Relaxed structures: amorphous Ga46Zn37W17 oxide

A learned potential made each cell by melting and quenching, and DFT then relaxed it at 0 K.

A cell of the glass, with its volume free (Ga18O62W7Zn14), relaxed in r2SCAN+rVV10:
101
Lattice="10.9432 0 0 0 10.9432 0 0 0 10.9432" pbc="T T T"
O 9.602 2.083 0.079
Zn 7.862 1.494 0.277
O 3.959 3.597 0.317
O 6.182 8.664 0.425
O 1.264 1.908 0.486
O 0.126 7.72 0.457
Ga 10.86 3.317 0.618
O 9.747 4.935 0.594
Zn 6.692 6.856 0.619
Zn 3.249 5.343 0.739
Ga 9.795 9.107 0.761
Zn 4.54 1.315 0.889
O 6.347 0.607 0.974
Zn 1.34 0.286 1.615
O 1.458 5.482 1.748
O 2.277 8.364 1.693
Ga 3.792 9.45 1.658
Ga 6.696 9.879 1.807
O 8.394 9.13 1.955
O 10.618 10.331 1.998
O 3.294 0.255 2.075
O 7.191 6.126 2.312
W 1.069 7.052 2.412
O 10.833 3.292 2.519
O 4.116 5.511 2.547
O 5.176 9.131 2.804
O 10.285 7.121 2.858
O 3.886 2.79 3.292
Ga 9.083 10.35 3.255
O 7.185 10.651 3.556
O 1.317 1.196 3.71
O 9.361 1.283 3.775
W 4.486 4.363 3.844
W 10.838 2.243 3.933
O 6.259 4.062 3.914
Zn 3.3 1.042 4.017
W 7.23 5.936 4.069
O 1.735 6.936 4.059
Ga 5.703 9.986 4.42
O 8.644 4.943 4.622
O 7.911 7.517 4.633
Zn 9.944 7.54 4.696
O 9.737 9.489 4.74
O 5.591 6.283 4.888
O 4.364 0.032 5.163
O 0.04 3.481 5.282
O 3.527 4.594 5.402
Zn 2.602 6.337 5.66
O 2.397 2.123 6.145
O 3.56 7.979 6.062
O 6.135 9.179 6.052
O 10.798 1.09 6.164
Ga 9.742 4.684 6.181
O 10.293 6.448 6.232
Ga 10.423 10.221 6.253
Zn 7.921 8.407 6.446
O 0.936 9.135 6.392
Ga 5.31 7.482 6.6
O 6.353 1.505 6.882
O 8.396 3.595 6.928
Ga 2.662 9.273 7.001
W 0.982 2.235 7.148
Zn 5.273 10.809 7.084
Zn 4.035 4.049 7.316
O 7.023 6.877 7.256
O 9.186 9.464 7.442
O 1.994 6.07 7.524
Zn 0.474 7.49 7.478
O 0.031 3.809 7.667
O 4.584 5.895 7.688
O 3.454 10.67 7.836
W 7.38 2.489 7.922
O 5.913 3.851 8.052
O 8.677 1.235 8.314
O 2.519 3.406 8.372
O 4.805 8.201 8.45
Ga 6.391 5.686 8.49
O 1.048 1.143 8.58
Ga 1.213 4.874 8.703
Ga 3.384 6.979 8.67
O 2.001 8.417 8.663
O 6.504 10.341 8.794
Ga 8.328 10.395 8.8
O 8.313 5.22 9.149
O 10.858 6.349 9.063
Ga 2.801 10.802 9.57
O 6.966 2.517 9.801
Ga 5.465 9.209 9.8
O 3.708 1.352 10.078
W 9.46 6.066 10.201
Zn 10.792 0.71 10.274
Ga 2.536 2.79 10.284
Zn 5.58 3.753 10.279
O 5.883 5.684 10.288
O 9.338 10.271 10.311
O 1.182 4.183 10.408
O 2.82 6.708 10.414
Ga 1.746 8.333 10.581
O 1.33 10.227 10.582
O 8.514 7.49 10.698
O 3.831 9.571 10.699

A cell of the glass, with its volume free (Ga18O60W6Zn15), relaxed in r2SCAN+rVV10:
99
Lattice="10.7406 0 0 0 10.7406 0 0 0 10.7406" pbc="T T T"
O 6.212 3.293 0.065
O 4.047 8.353 0.197
Zn 2.112 7.838 0.4
O 1.471 9.745 0.448
Zn 7.992 10.42 0.466
O 8.969 8.718 0.743
O 2.28 5.936 1.048
O 3.418 3.371 1.22
Zn 9.15 4.574 1.257
O 4.185 0.139 1.51
O 9.082 6.459 1.498
O 0.027 3.608 1.562
Ga 6.165 3.693 1.878
O 1.578 1.383 2.195
Ga 1.398 10.265 2.248
W 3.046 4.911 2.252
O 4.974 5.124 2.313
W 9.772 8.055 2.337
O 7.206 10.421 2.27
O 0.681 7.397 2.401
Zn 3.64 1.76 2.451
O 7.801 4.15 2.548
O 10.382 9.793 2.654
O 5.481 2.387 2.938
W 0.313 2.616 3.005
O 9.646 1.507 3.117
O 6.373 7.895 3.057
O 1.986 3.855 3.376
O 2.456 9.274 3.36
O 3.176 6.207 3.642
Zn 5.173 6.567 3.684
W 7.023 9.445 3.719
O 8.804 8.038 3.869
Zn 1.787 7.639 4.159
O 10.158 3.809 4.314
Ga 8.299 4.08 4.314
O 3.699 1.229 4.383
Zn 3.659 10.03 4.646
O 5.585 10.016 4.57
O 0.896 1.658 4.702
Ga 9.964 0.574 4.838
Ga 5.332 2.38 4.793
O 8.322 10.277 4.839
O 7.107 3.041 5.239
O 0.965 6.238 5.194
O 8.405 5.677 5.279
O 3.997 3.604 5.447
Ga 2.52 2.124 5.517
Zn 2.401 4.986 5.534
O 5.239 6.644 5.576
O 0.201 9.881 5.569
Zn 9.262 8.836 5.868
Ga 10.105 5.956 6.011
O 2.885 8.708 6.114
O 9.301 1.653 6.206
Zn 10.51 3.096 6.298
Zn 6.919 6.167 6.372
O 7.292 8.262 6.45
O 5.608 1.638 6.566
O 1.649 3.4 6.579
Ga 7.508 1.805 6.752
Ga 4.074 7.424 6.778
Ga 1.567 9.945 6.805
O 2.654 0.726 6.856
O 10.018 7.524 7.006
Zn 4.675 4.111 7.193
O 3.274 5.769 7.242
O 9.961 4.666 7.352
O 5.146 10.009 7.621
O 7.732 10.678 7.621
Ga 4.31 0.942 7.767
W 6.772 9.213 7.912
O 6.296 4.965 7.958
O 5.254 7.681 8.241
O 7.777 2.55 8.42
Zn 1.928 2.752 8.45
O 0.609 9.636 8.407
O 3.928 2.715 8.487
Ga 0.219 7.836 8.537
Ga 2.608 5.731 8.996
O 0.575 1.639 9.078
Ga 10.369 4.902 9.125
O 1.89 7.392 9.208
O 7.686 8.334 9.215
Zn 9.392 2 9.3
Ga 5.619 6.243 9.281
Ga 7.301 4.03 9.43
O 1.379 4.444 9.358
O 3.541 0.221 9.468
O 10.016 6.675 9.639
Ga 0.469 0.016 9.946
O 4.162 5.345 9.888
O 9.104 3.983 10.119
Zn 4.341 3.389 10.25
O 7.096 5.88 10.3
O 6.214 10.239 10.265
O 9.488 0.487 10.47
Ga 8.43 7.159 10.524
W 4.474 10.074 10.716

A cell of the glass, with its volume free (Ga18O62W7Zn14), relaxed in r2SCAN+rVV10:
101
Lattice="10.8183 0 0 0 10.8183 0 0 0 10.8183" pbc="T T T"
Ga 8.567 3.146 0.062
O 1.167 6.373 0.142
Ga 0.234 0.674 0.23
O 6.746 2.673 0.182
Zn 8.623 9.585 0.173
W 5.017 3.074 0.266
O 2.947 3.778 0.531
O 7.138 8.1 0.498
O 7.174 0.154 0.643
Ga 5.37 8.501 0.703
O 1.969 0.595 0.825
O 9.873 1.972 0.795
O 4.29 6.988 0.833
Zn 2.503 7.752 1.058
O 0.262 4.273 1.205
O 10.244 10.094 1.215
Ga 10.812 6.078 1.586
O 9.276 6.893 1.743
O 4.345 1.965 1.863
O 8.584 3.68 1.944
O 5.311 4.19 1.894
Ga 4.896 5.95 2.239
O 5.022 9.609 2.172
Ga 2.602 1.447 2.318
Ga 6.479 10.744 2.319
Zn 7.767 7.77 2.54
O 1.024 2.321 2.724
W 10.113 2.987 2.662
O 2.473 8.175 2.923
O 7.92 9.681 2.943
Ga 9.64 10.406 2.895
O 6.273 6.75 3.028
O 0.919 6.157 3.148
Ga 5.244 2.879 3.346
O 6.19 1.219 3.622
O 9.399 1.428 3.571
O 3.644 5.806 3.638
Zn 3.775 9.541 3.7
O 2.825 0.423 3.861
O 10.141 4.147 4.02
O 3.6 3.126 4.305
W 2.227 6.88 4.337
Zn 10.056 6.023 4.463
O 5.949 4.149 4.612
O 8.462 7.081 4.578
O 10.124 9.915 4.595
Zn 6.87 5.899 4.668
O 5.336 9.461 5.129
Ga 3.061 1.638 5.243
Ga 4.16 4.701 5.294
O 3.145 8.109 5.342
Ga 8.749 8.773 5.274
Ga 6.232 0.471 5.381
Ga 9.086 0.835 5.39
O 0.628 7.066 5.393
O 7.787 10.286 5.656
O 2.502 5.481 5.752
O 5.29 6.552 5.752
O 7.508 1.822 6.048
O 4.659 1.204 6.066
Zn 6.379 3.312 6.424
O 1.753 2.055 6.497
W 5.082 8.22 6.486
O 7.863 4.577 6.748
Zn 0.505 8.487 6.672
O 1.272 10.199 6.679
O 9.456 8.41 6.933
O 9.993 1.158 6.972
O 4.675 4.083 7.038
Zn 1.407 5.758 7.307
O 6.646 8.412 7.281
O 4.012 9.4 7.528
W 0.985 0.803 7.648
O 10.437 5.147 7.783
Zn 4.377 0.771 7.905
Zn 8.125 1.232 7.974
O 4.332 6.995 8.133
O 1.487 7.582 8.092
W 8.761 4.837 8.279
O 6.182 1.075 8.41
Ga 4.248 5.178 8.424
Ga 8.349 8.392 8.366
O 2.6 0.677 8.602
O 7.95 6.469 8.598
Ga 3.12 8.283 8.723
O 8.563 2.998 8.875
O 2.408 5.048 8.968
O 8.013 10.12 9.058
O 0.134 0.303 9.249
O 0.816 3 9.681
Zn 0.524 7.989 9.76
Ga 6.382 10.751 9.802
O 5.055 4.48 9.913
O 9.511 8.117 9.894
O 4.888 9.65 10.122
O 4.349 1.701 10.18
O 8.861 4.902 10.287
O 2.288 8.854 10.286
Zn 3.227 10.762 10.38
W 1.529 4.355 10.498
Zn 8.349 6.674 10.801

A cell of the glass, with its volume free (Ga18O63W7Zn15), relaxed in r2SCAN+rVV10:
103
Lattice="10.845 0 0 0 10.845 0 0 0 10.845" pbc="T T T"
O 4.562 5.272 0.043
O 1.817 6.411 0.15
Ga 5.521 6.909 0.179
W 8.664 10.251 0.199
O 10.708 2.896 0.258
Ga 5.65 3.624 0.6
O 7.565 4.489 0.564
Ga 2.777 4.846 0.579
Zn 2.57 8.097 0.701
Ga 3.09 1.091 1.059
O 6.608 2.034 1.124
O 3.935 2.738 1.162
O 9.789 0.349 1.422
O 8.846 8.747 1.429
O 4.288 10.516 1.364
Zn 9.847 7.011 1.605
O 6.544 6.966 1.682
Zn 0.045 1.984 1.898
O 0.516 8.1 2.13
O 1.666 0.875 2.198
O 7.246 10.602 2.227
Ga 7.207 5.322 2.3
O 5.702 4.234 2.392
O 2.812 4.709 2.432
Zn 7.189 8.647 2.467
Zn 10.492 9.751 2.491
O 3.173 7.889 2.562
W 6.807 1.398 2.787
Ga 4.122 3.378 2.979
O 8.85 5.991 2.991
Ga 4.055 9.473 2.96
Ga 1.618 7.267 3.368
O 5.182 1.705 3.459
O 8.169 2.359 3.469
O 10.817 3.008 3.557
O 5.667 8.875 3.648
Zn 1.611 4.163 3.948
O 0.695 5.851 3.988
Ga 1.868 0.781 4.068
O 2.781 2.521 4.126
Zn 9.898 4.677 4.096
O 9.148 8.957 4.208
O 0.076 10.797 4.243
O 3.185 10.344 4.305
O 6.953 5.147 4.388
Zn 9.692 1.676 4.491
Zn 8.474 7.023 4.643
O 7.042 0.373 4.893
O 1.361 8.45 4.921
O 4.621 3.887 5.094
Ga 5.549 8.233 5.341
O 4.493 6.664 5.367
W 10.607 9.107 5.364
W 5.661 5.283 5.582
Ga 3.522 2.372 5.858
O 7.006 7.231 5.908
O 1.927 1.1 6.037
O 9.34 4.669 5.977
O 9.955 7.477 6.048
O 1.968 4.481 6.076
O 4.701 1.034 6.334
Zn 3.307 10.299 6.331
O 9.67 1.751 6.356
W 6.431 0.246 6.529
O 5.112 9.5 6.541
O 10.752 10.013 6.895
Ga 0.407 1.324 7.109
Ga 9.978 5.934 7.099
Zn 8.701 3.186 7.193
O 6.158 4.81 7.232
O 7.082 1.755 7.345
O 7.516 9.84 7.31
O 3.453 2.976 7.617
Zn 7.772 8.014 7.622
W 2.168 4.428 7.83
O 0.856 2.95 8.022
O 2.431 9.919 8.04
O 3.597 5.532 8.186
O 0.627 5.569 8.18
O 8.816 6.642 8.324
O 0.582 8.034 8.771
O 0.292 0.689 8.903
Ga 5.238 4.982 8.925
O 8.525 3.862 8.969
Zn 4 1.849 9.072
W 1.003 9.769 9.092
O 5.249 0.4 9.285
Zn 6.778 1.687 9.278
O 6.466 6.331 9.5
O 5.526 3.227 9.585
Ga 1.044 2.368 9.824
Ga 8.217 5.538 9.764
Ga 0.418 6.504 9.82
O 9.781 9.609 9.846
O 2.179 3.978 9.86
O 2.521 1.266 10.168
O 8.297 1.086 10.278
O 4.392 8.287 10.638
O 6.992 9.547 10.61
Ga 5.172 9.962 10.573
Zn 8.853 2.996 10.698
O 1.656 9.619 10.723
O 9.753 6.104 10.761

A cell of the glass, with its volume free (Ga18O59W6Zn14), relaxed in r2SCAN+rVV10:
97
Lattice="10.9087 0 0 0 10.9087 0 0 0 10.9087" pbc="T T T"
O 1.582 4.78 0.11
O 1.673 10.373 0.508
O 6.956 5.537 0.595
O 1.726 7.713 0.732
O 1.52 2.409 0.773
O 5.532 9.267 0.825
O 7.307 2.591 0.86
O 4.124 3.776 0.89
Ga 5.474 2.338 1.336
Zn 9.676 7.717 1.323
Ga 1.893 5.984 1.499
Zn 5.39 5.193 1.743
O 3.675 6.175 1.721
O 10.545 0.771 2.189
O 9.731 3.889 2.233
Ga 0.848 10.287 2.193
Zn 0.252 2.643 2.292
O 5.244 0.985 2.545
O 10.818 8.754 2.531
Ga 7.971 3.314 2.599
Zn 5.098 9.982 2.571
O 8.96 6.706 2.741
O 6.016 3.615 2.79
O 5.995 6.863 2.776
O 0.909 5.825 3.038
Ga 4.243 7.157 3.135
O 3.735 8.873 3.277
O 1.888 2.554 3.426
Ga 10.001 5.287 3.536
O 8.101 1.723 3.643
Ga 7.45 6.485 3.73
O 1.913 10.686 3.655
Zn 9.578 0.495 3.891
Ga 6.471 0.942 3.973
O 6.447 10.026 4.029
O 7.94 4.703 4.106
Ga 10.707 8.311 4.346
O 3.78 6.199 4.625
W 1.853 1.358 4.727
Zn 1.837 6.198 4.741
Zn 6.257 3.8 4.835
O 10.579 4.043 4.918
O 9.549 9.681 4.861
Ga 3.032 9.23 4.952
O 0.156 1.254 5.142
O 10.04 6.706 5.069
O 1.522 8.175 5.091
O 5.836 1.921 5.418
O 7.055 7.17 5.507
O 3.258 0.035 5.616
Zn 6.356 9.124 5.682
O 2.781 2.377 6.011
Ga 4.889 6.478 6.069
O 4.516 8.458 6.148
Ga 4.326 1.405 6.323
O 5.626 4.786 6.309
O 1.522 5.19 6.332
Ga 8.668 6.692 6.385
W 10.78 4.357 6.685
Ga 9.225 9.764 6.685
O 7.416 10.278 6.875
O 9.089 4.998 6.981
O 0 2.721 7.365
O 9.2 8.074 7.453
O 10.482 10.716 7.497
O 4.14 6.368 7.815
O 5.043 0.928 7.942
Ga 6.868 0.708 8.001
Zn 4.97 4.544 8.082
Zn 2.291 5.638 8.118
Zn 4.148 8.3 8.142
Ga 9.965 1.357 8.157
O 8.191 1.888 8.36
O 0.391 5.106 8.478
O 7.793 6.304 8.942
O 1.869 7.375 8.936
O 5.95 8.465 9.019
O 3.287 4.05 9.076
O 6.311 3.897 9.279
Zn 9.483 7.735 9.293
O 3.195 9.551 9.331
Zn 3.844 0.436 9.405
O 2.241 1.635 9.442
O 10.904 9.145 9.79
O 6.949 0.066 9.879
O 10.196 1.292 10.012
W 7.599 4.908 9.984
W 1.662 8.665 10.127
O 9.204 3.992 10.161
Ga 10.808 5.018 10.216
Zn 8.429 1.91 10.439
W 6.685 9.264 10.407
Ga 0.924 0.959 10.64
W 2.923 3.101 10.6
O 10.084 6.595 10.729
O 4.329 1.718 10.776
O 8.278 8.578 10.876

A cell of the glass, with its volume free (Ga18O63W7Zn15), relaxed in r2SCAN+rVV10:
103
Lattice="11.1495 0 0 0 11.1495 0 0 0 11.1495" pbc="T T T"
O 2.389 3.492 0.098
Ga 3.076 5.269 0.139
O 3.84 7.057 0.067
Zn 0.467 3.108 0.321
O 4.886 4.664 0.272
O 10.512 4.732 0.376
W 5.919 6.394 0.397
Ga 0.135 8.444 0.71
O 1.883 9.112 0.747
O 10.783 1.424 0.777
Ga 3.485 2.164 0.997
O 7.411 5.37 0.992
O 5.976 10.021 1.024
O 2.221 0.839 1.289
Ga 2.822 7.618 1.527
O 0.818 7.095 1.836
O 2.823 5.676 1.941
O 10.321 9.431 1.938
Zn 10.637 5.751 1.996
O 5.6 7.045 1.976
O 4.851 0.979 2.476
W 6.022 10.741 2.619
O 2.976 2.814 2.735
Zn 7.958 5.627 2.785
O 9.348 7.121 2.813
O 7.441 0.625 2.99
Zn 1.534 1.389 3.013
O 9.627 4.421 2.954
O 7.718 9.269 3.048
O 3.01 8.204 3.307
Ga 3.05 4.572 3.357
W 9.395 8.878 3.426
O 0.32 2.662 3.808
O 4.836 4.272 3.786
Zn 1.314 6.943 3.772
Zn 4.588 2.298 3.905
O 5.308 9.806 3.975
Zn 1.884 9.598 4.293
O 9.743 10.639 4.279
O 8.483 2.476 4.419
O 0.289 8.449 4.414
W 10.008 3.438 4.455
O 1.619 0.281 4.598
Ga 8.302 0.624 4.63
O 1.948 5.382 4.576
O 7.481 5.459 4.569
Ga 4.375 8.335 4.602
Ga 5.735 5.248 4.986
O 9.105 8.18 5.31
O 5.359 7.059 5.404
Zn 11.052 0.173 5.643
O 10.311 4.747 5.621
O 4.136 2.052 5.684
O 3.208 9.225 5.748
Zn 7.865 6.884 5.782
Zn 2.812 0.849 6.145
O 10.318 1.992 6.185
Ga 10.767 8.188 6.196
O 7.746 0.43 6.315
Zn 1.006 5.19 6.281
O 5.321 4.856 6.746
O 10.864 9.833 6.976
Zn 4.567 3.127 7.146
O 7.963 3.429 7.089
O 0.436 6.865 7.117
Ga 8.574 1.769 7.205
O 1.475 3.643 7.284
O 1.386 0.725 7.447
O 7.208 6.441 7.498
O 3.364 6.533 7.477
Ga 3.694 9.376 7.505
O 4.187 0.023 7.685
Ga 0.271 2.231 7.722
W 5.154 6.603 7.693
O 5.251 8.448 7.751
Ga 7.921 4.839 8.187
Ga 0.827 10.326 8.343
O 5.706 2.051 8.522
Zn 1.8 7.17 8.498
O 2.196 9.075 8.537
O 9.777 1.14 8.587
O 3.818 3.734 8.867
Ga 2.013 3.822 9.09
O 9.494 5.073 9.127
W 4.947 0.568 9.301
O 5.279 6.211 9.395
O 0.535 2.723 9.509
O 6.311 10.653 9.509
O 6.97 4.343 9.714
O 1.61 5.606 9.782
Ga 5.357 3.532 9.941
Ga 10.82 5.883 10.034
O 0.407 10.839 10.072
O 3.527 10.983 10.206
O 10.777 7.683 10.31
W 9.765 0.933 10.5
O 8.589 2.24 10.733
Zn 7.283 9.517 10.75
O 6.875 7.697 10.759
O 4.847 1.918 10.873
Zn 8.578 4.227 10.875
O 8.845 10.617 10.894
Ga 1.957 10.764 11.129
